Relaxed structures: CoAl(110) on N-ended Ta2N(11−21) (ε-Fe2N structure)

The metal film is strained to fit the substrate, and the learned potential PET-MAD placed it. DFT then relaxed the substrate's upper half and the film's two nearest planes, with the rest of the film rigid.

The substrate's slab alone (24 N and 48 Ta atoms), relaxed in r2SCAN+rVV10:
72
Lattice="-5.7922 7.0747 0 -8.6411 -7.0747 0 0 0 26.7328" pbc="T T F"
N -6.779 -5.5 5.519
N -8.677 -3.132 5.5
N -5.354 1.575 5.519
N -7.253 3.943 5.5
Ta -8.921 -5.29 5.663
Ta -10.752 -2.985 5.675
Ta -12.839 -0.51 5.656
Ta -5.622 -0.51 5.656
Ta -7.496 1.785 5.663
Ta -9.327 4.09 5.675
Ta -6.596 -3.421 5.948
Ta -8.438 -1.02 5.875
Ta -10.44 1.327 5.938
Ta -3.223 1.327 5.938
Ta -5.172 3.654 5.948
Ta -7.014 6.055 5.875
N -12.303 -2.165 6.831
N -5.086 -2.165 6.831
Ta -6.912 -5.645 7.822
Ta -10.763 -0.922 7.803
Ta -3.546 -0.922 7.803
Ta -5.487 1.429 7.822
Ta -8.816 -3.296 7.852
Ta -7.391 3.779 7.852
N -8.65 -1.154 7.96
N -1.433 -1.154 7.96
Ta -4.582 -3.743 8.212
Ta -6.543 -1.389 8.199
Ta -8.465 0.986 8.215
Ta -1.248 0.986 8.215
Ta -3.157 3.332 8.212
Ta -5.119 5.686 8.199
N -8.388 -4.898 9.187
N -12.249 -0.181 9.187
N -5.033 -0.181 9.187
N -6.963 2.177 9.187
Ta -8.796 -1.3 10.134
Ta -10.774 1.079 10.131
Ta -3.557 1.079 10.131
Ta -7.371 5.775 10.134
Ta -6.922 -3.677 10.175
Ta -5.498 3.397 10.175
N -4.801 -3.883 10.395
N -3.377 3.191 10.395
Ta -11.806 -1.785 10.522
Ta -4.59 -1.785 10.522
Ta -13.756 0.546 10.533
Ta -6.539 0.546 10.533
Ta -9.88 -4.183 10.589
Ta -8.455 2.891 10.589
N -10.259 -0.491 11.439
N -3.042 -0.491 11.439
Ta -8.798 0.682 12.457
Ta -1.582 0.682 12.457
Ta -10.757 2.986 12.517
Ta -3.54 2.986 12.517
Ta -6.88 -1.68 12.587
Ta -5.456 5.395 12.587
Ta -7.863 -4.51 12.67
Ta -9.841 -2.197 12.656
Ta -6.438 2.565 12.67
Ta -8.416 4.878 12.656
N -8.11 -6.639 12.829
Ta -11.785 0.199 12.766
Ta -4.568 0.199 12.766
N -6.685 0.436 12.829
N -12 -1.968 12.854
N -4.783 -1.968 12.854
N -8.212 -2.793 13.6
N -10.312 1.35 13.597
N -3.096 1.35 13.597
N -6.787 4.282 13.6

The strained film alone (36 Al and 36 Co atoms), relaxed in r2SCAN+rVV10:
72
Lattice="-5.7922 7.0747 0 -8.6411 -7.0747 0 0 0 26.7328" pbc="T T F"
Al -8.088 -4.859 15.509
Al -11.623 -2.501 15.509
Al -6.812 -2.501 15.509
Al -10.346 -0.143 15.509
Al -5.535 -0.143 15.509
Al -0.724 -0.143 15.509
Al -9.069 2.215 15.509
Al -4.258 2.215 15.509
Al -7.793 4.574 15.509
Co -9.217 -2.501 15.69
Co -4.406 -2.501 15.69
Co -12.752 -0.143 15.69
Co -7.941 -0.143 15.69
Co -3.129 -0.143 15.69
Co -11.475 2.215 15.69
Co -6.664 2.215 15.69
Co -1.853 2.215 15.69
Co -5.387 4.573 15.69
Co -8.727 -6.039 17.612
Al -9.856 -3.681 17.612
Co -7.45 -3.681 17.612
Al -5.045 -3.681 17.612
Co -10.985 -1.322 17.612
Al -8.579 -1.322 17.612
Co -6.173 -1.322 17.612
Al -3.768 -1.322 17.612
Al -12.114 1.036 17.612
Co -9.708 1.036 17.612
Al -7.302 1.036 17.612
Co -4.897 1.036 17.612
Al -2.491 1.036 17.612
Co -8.431 3.394 17.612
Al -6.026 3.394 17.612
Co -3.62 3.394 17.612
Co -7.154 5.752 17.612
Al -4.749 5.752 17.612
Al -8.089 -4.86 19.613
Al -11.623 -2.501 19.613
Co -9.218 -2.501 19.613
Al -6.812 -2.501 19.613
Co -4.406 -2.501 19.613
Co -12.752 -0.143 19.613
Al -10.346 -0.143 19.613
Co -7.941 -0.143 19.613
Al -5.535 -0.143 19.613
Co -3.13 -0.143 19.613
Al -0.724 -0.143 19.613
Co -11.475 2.215 19.613
Al -9.07 2.215 19.613
Co -6.664 2.215 19.613
Al -4.259 2.215 19.613
Co -1.853 2.215 19.613
Al -7.793 4.573 19.613
Co -5.388 4.573 19.613
Co -8.727 -6.039 21.605
Al -9.856 -3.68 21.605
Co -7.45 -3.68 21.605
Al -5.045 -3.68 21.605
Co -10.985 -1.322 21.605
Al -8.579 -1.322 21.605
Co -6.174 -1.322 21.605
Al -3.768 -1.322 21.605
Al -12.114 1.036 21.605
Co -9.708 1.036 21.605
Al -7.303 1.036 21.605
Co -4.897 1.036 21.605
Al -2.491 1.036 21.605
Co -8.431 3.394 21.605
Al -6.026 3.394 21.605
Co -3.62 3.394 21.605
Co -7.155 5.752 21.605
Al -4.749 5.752 21.605
